Relaxed structures: Pm-3m CoAl(100) on P4/mbm Ta3B2(100)

5 cells of CoAl(100) on 2 of Ta3B2(100), with [02-1] along [010]; the film is strained by +4.2% and −2.1% in the plane and −0.3% along its normal. The learned potential PET-MAD placed the film on the substrate, for up to three pairs of terminations. DFT then relaxed up to 6 Å on each side of the interface, with the rest of the substrate held and the rest of the film rigid, and the same atoms of each slab alone.

The interface (25 Al, 16 B, 25 Co and 24 Ta atoms), relaxed in r2SCAN+rVV10:
90
Lattice="0 6.1691 0 -6.5604 0 0 0 0 38.4" pbc="T T F"
B -3.283 2.486 6.551
B -0.003 2.486 6.551
Ta -4.923 4.103 6.751
Ta -1.643 4.103 6.751
Ta -4.922 1.071 7.514
Ta -1.642 1.071 7.514
B -3.282 5.458 8.025
B -0.002 5.458 8.025
Ta -3.28 3.09 8.723
Ta 0 3.09 8.723
B -3.282 0.67 9.297
B -0.002 0.67 9.297
Ta -4.921 5.093 9.781
Ta -1.641 5.093 9.781
Ta -4.921 1.975 10.659
Ta -1.641 1.975 10.659
B -3.28 3.758 11.104
B 0 3.758 11.104
Ta -3.28 0 11.756
Ta 0 0 11.756
B -3.28 2.415 12.426
B 0 2.415 12.426
Ta -4.921 4.172 12.848
Ta -1.641 4.17 12.842
Ta -1.639 1.092 13.748
Ta -4.924 1.084 13.759
B -6.559 5.484 14.167
B -3.29 5.485 14.159
Ta -3.294 3.06 14.836
Ta -6.546 3.065 14.859
B -3.288 0.666 15.536
B -6.557 0.672 15.584
Ta -4.942 5.078 15.912
Ta -1.634 5.09 15.857
Ta -1.624 2.004 16.834
Ta -4.925 1.973 16.957
B -3.285 3.776 17.077
B -6.544 3.76 17.281
Ta -3.267 6.074 17.907
Ta -0.135 6.03 18.069
Co -1.821 4.105 18.384
Co -4.631 4.115 18.517
Co -6.545 2.714 19.106
Co -2.508 1.771 19.273
Co -4.976 0.596 19.5
Al -4.431 2.51 20.641
Al -5.801 4.803 20.644
Al -0.56 1.054 20.7
Al -1.783 3.59 20.723
Al -3.084 5.981 20.716
Co -5.093 0.503 22.132
Co -2.488 1.737 22.122
Co -6.412 2.966 22.111
Co -3.78 4.201 22.188
Co -1.175 5.422 22.178
Al -0.507 1.115 23.53
Al -4.451 2.344 23.53
Al -1.822 3.573 23.546
Al -5.757 4.818 23.528
Al -3.139 6.057 23.544
Co -5.104 0.497 24.959
Co -2.48 1.731 24.959
Co -6.416 2.964 24.959
Co -3.792 4.198 24.959
Co -1.167 5.432 24.959
Al -0.511 1.114 26.363
Al -4.448 2.348 26.363
Al -1.823 3.581 26.363
Al -5.76 4.815 26.363
Al -3.136 6.049 26.363
Co -5.103 0.497 27.758
Co -2.479 1.731 27.758
Co -6.415 2.965 27.758
Co -3.791 4.199 27.758
Co -1.167 5.433 27.758
Al -0.512 1.114 29.139
Al -4.449 2.348 29.139
Al -1.824 3.582 29.139
Al -5.761 4.815 29.139
Al -3.136 6.049 29.139
Co -5.105 0.497 30.587
Co -2.481 1.731 30.587
Co -6.417 2.965 30.587
Co -3.793 4.199 30.587
Co -1.169 5.433 30.587
Al -0.517 1.116 31.896
Al -4.453 2.35 31.896
Al -1.829 3.584 31.896
Al -5.765 4.818 31.896
Al -3.141 6.052 31.896

The strained slab of Pm-3m CoAl(100) alone (25 Al and 25 Co atoms), relaxed in r2SCAN+rVV10:
50
Lattice="0 6.1691 0 -6.5604 0 0 0 0 25.6" pbc="T T F"
Co -5.128 0.486 6.59
Co -2.506 1.719 6.59
Co -6.441 2.957 6.593
Co -3.817 4.187 6.594
Co -1.194 5.416 6.593
Al -0.537 1.102 7.839
Al -4.476 2.336 7.843
Al -1.851 3.568 7.843
Al -5.783 4.806 7.842
Al -3.159 6.038 7.843
Co -5.128 0.485 9.296
Co -2.505 1.719 9.296
Co -6.441 2.953 9.295
Co -3.817 4.187 9.296
Co -1.192 5.42 9.295
Al -0.537 1.102 10.672
Al -4.473 2.336 10.673
Al -1.849 3.57 10.673
Al -5.785 4.803 10.673
Al -3.161 6.037 10.673
Co -5.128 0.485 12.08
Co -2.504 1.719 12.08
Co -6.44 2.952 12.08
Co -3.816 4.186 12.08
Co -1.192 5.42 12.08
Al -0.536 1.102 13.484
Al -4.472 2.336 13.484
Al -1.848 3.569 13.484
Al -5.784 4.803 13.484
Al -3.16 6.037 13.484
Co -5.127 0.485 14.879
Co -2.503 1.719 14.879
Co -6.439 2.953 14.879
Co -3.815 4.187 14.879
Co -1.191 5.42 14.879
Al -0.537 1.102 16.26
Al -4.473 2.336 16.26
Al -1.849 3.569 16.26
Al -5.785 4.803 16.26
Al -3.161 6.037 16.26
Co -5.13 0.485 17.708
Co -2.506 1.719 17.708
Co -6.442 2.953 17.708
Co -3.818 4.187 17.708
Co -1.194 5.421 17.708
Al -0.541 1.104 19.017
Al -4.478 2.338 19.017
Al -1.853 3.572 19.017
Al -5.79 4.806 19.017
Al -3.165 6.04 19.017

The interface (25 Al, 16 B, 25 Co and 24 Ta atoms), relaxed in r2SCAN+rVV10:
90
Lattice="0 6.1691 0 -6.5604 0 0 0 0 38.4" pbc="T T F"
Ta -3.281 0.153 6.561
Ta -0.001 0.153 6.561
B -3.283 2.331 7.404
B -0.002 2.331 7.404
Ta -4.923 4.154 7.609
Ta -1.642 4.154 7.609
Ta -4.921 1.045 8.53
Ta -1.641 1.045 8.53
B -3.281 5.463 8.877
B -0.001 5.463 8.877
Ta -3.28 3.098 9.598
Ta 0 3.098 9.598
B -3.281 0.662 10.287
B -0.001 0.662 10.287
Ta -4.921 5.074 10.69
Ta -1.641 5.074 10.69
Ta -4.921 1.992 11.595
Ta -1.641 1.992 11.595
B -3.28 3.754 12.009
B 0 3.754 12.009
Ta -3.28 0 12.679
Ta 0 0 12.679
B -3.284 2.417 13.347
B -0.001 2.417 13.353
Ta -4.925 4.177 13.783
Ta -1.632 4.175 13.782
Ta -1.639 1.094 14.648
Ta -4.932 1.095 14.66
B -6.553 5.509 15.1
B -3.274 5.487 15.086
Ta -3.266 3.072 15.767
Ta -0.007 3.079 15.8
B -3.291 0.664 16.398
B -0.02 0.706 16.378
Ta -4.917 5.097 16.877
Ta -1.608 5.138 16.866
Ta -1.678 1.848 17.774
Ta -4.951 1.894 17.753
B -3.195 3.766 17.991
B -6.511 3.944 18.32
Co -3.403 0.002 18.493
Co -6.062 6.002 19.027
Co -1.787 4.511 19.306
Co -4.569 3.812 19.351
Co -0.268 2.381 19.577
Al -1.319 0.449 20.545
Al -4.944 1.632 20.635
Al -2.518 2.83 20.677
Al -6.434 4.279 20.798
Al -3.761 5.45 20.773
Co -0.514 2.297 22.149
Co -4.455 3.556 22.121
Co -1.833 4.788 22.143
Co -3.142 1.09 22.191
Co -5.778 6.065 22.15
Al -1.179 0.469 23.534
Al -5.113 1.717 23.541
Al -2.478 2.943 23.537
Al -6.423 4.169 23.536
Al -3.809 5.4 23.545
Co -3.144 1.088 24.959
Co -0.52 2.322 24.959
Co -4.456 3.556 24.959
Co -1.832 4.79 24.959
Co -5.768 6.024 24.959
Al -1.176 0.471 26.363
Al -5.112 1.705 26.363
Al -2.488 2.939 26.363
Al -6.424 4.173 26.363
Al -3.8 5.407 26.363
Co -3.143 1.089 27.757
Co -0.519 2.323 27.757
Co -4.455 3.556 27.757
Co -1.831 4.79 27.757
Co -5.768 6.024 27.757
Al -1.177 0.472 29.139
Al -5.113 1.706 29.139
Al -2.489 2.939 29.139
Al -6.425 4.173 29.139
Al -3.801 5.407 29.139
Co -3.146 1.089 30.587
Co -0.522 2.323 30.587
Co -4.458 3.557 30.587
Co -1.834 4.79 30.587
Co -5.77 6.024 30.587
Al -1.181 0.474 31.895
Al -5.117 1.708 31.895
Al -2.493 2.942 31.895
Al -6.43 4.176 31.895
Al -3.805 5.41 31.895

The interface (25 Al, 16 B, 25 Co and 24 Ta atoms), relaxed in r2SCAN+rVV10:
90
Lattice="0 6.1691 0 -6.5604 0 0 0 0 38.4" pbc="T T F"
Ta -4.922 0.912 6.647
Ta -1.642 0.912 6.647
B -3.281 5.575 7.121
B -0.001 5.575 7.121
Ta -3.281 3.094 7.435
Ta -0.001 3.094 7.435
B -3.283 0.746 8.316
B -0.002 0.746 8.316
Ta -4.92 5.08 8.712
Ta -1.64 5.08 8.712
Ta -4.92 2.004 9.551
Ta -1.64 2.004 9.551
B -3.281 3.754 9.985
B -0.001 3.754 9.985
Ta -3.28 0.01 10.674
Ta 0 0.01 10.674
B -3.28 2.416 11.318
B 0 2.416 11.318
Ta -4.92 4.179 11.751
Ta -1.64 4.179 11.751
Ta -4.92 1.094 12.647
Ta -1.64 1.094 12.647
B -6.557 5.5 13.097
B -3.279 5.503 13.1
Ta -3.28 3.092 13.731
Ta -0.002 3.097 13.729
B -3.278 0.655 14.428
B -0.001 0.662 14.425
Ta -4.915 5.108 14.848
Ta -1.637 5.106 14.85
Ta -4.928 1.959 15.666
Ta -1.623 1.971 15.693
B -3.286 3.762 16.066
B 0.001 3.776 16.086
Ta -0.012 0.014 16.967
Ta -3.253 0.082 17.052
B -3.33 2.406 17.303
B -6.551 2.422 17.424
Ta -4.898 4.015 17.773
Ta -1.675 4.049 17.779
Co -5.165 1.329 18.593
Co -2.596 2.274 19.182
Co -1.201 6.076 19.201
Co -0.01 3.427 19.38
Co -3.553 4.998 19.376
Al -5.717 5.485 20.464
Al -4.46 2.986 20.578
Al -3.151 0.579 20.72
Al -0.512 1.662 20.683
Al -1.815 4.198 20.713
Co -5.103 1.125 22.099
Co -2.497 2.363 22.094
Co -6.407 3.591 22.056
Co -3.796 4.846 22.07
Co -1.14 6.059 22.09
Al -3.131 0.507 23.487
Al -0.506 1.75 23.478
Al -4.453 2.985 23.466
Al -1.821 4.214 23.481
Al -5.753 5.441 23.461
Co -5.101 1.129 24.89
Co -2.477 2.363 24.89
Co -6.414 3.597 24.89
Co -3.789 4.831 24.89
Co -1.165 6.064 24.89
Al -3.133 0.512 26.294
Al -0.509 1.746 26.294
Al -4.446 2.98 26.294
Al -1.821 4.214 26.294
Al -5.758 5.447 26.294
Co -5.101 1.13 27.689
Co -2.477 2.363 27.689
Co -6.413 3.597 27.689
Co -3.789 4.831 27.689
Co -1.164 6.065 27.689
Al -3.134 0.512 29.07
Al -0.51 1.746 29.07
Al -4.446 2.98 29.07
Al -1.822 4.214 29.07
Al -5.758 5.448 29.07
Co -5.103 1.13 30.519
Co -2.479 2.364 30.519
Co -6.415 3.597 30.519
Co -3.791 4.831 30.519
Co -1.167 6.065 30.519
Al -3.139 0.515 31.827
Al -0.514 1.749 31.827
Al -4.451 2.983 31.827
Al -1.826 4.216 31.827
Al -5.763 5.45 31.827
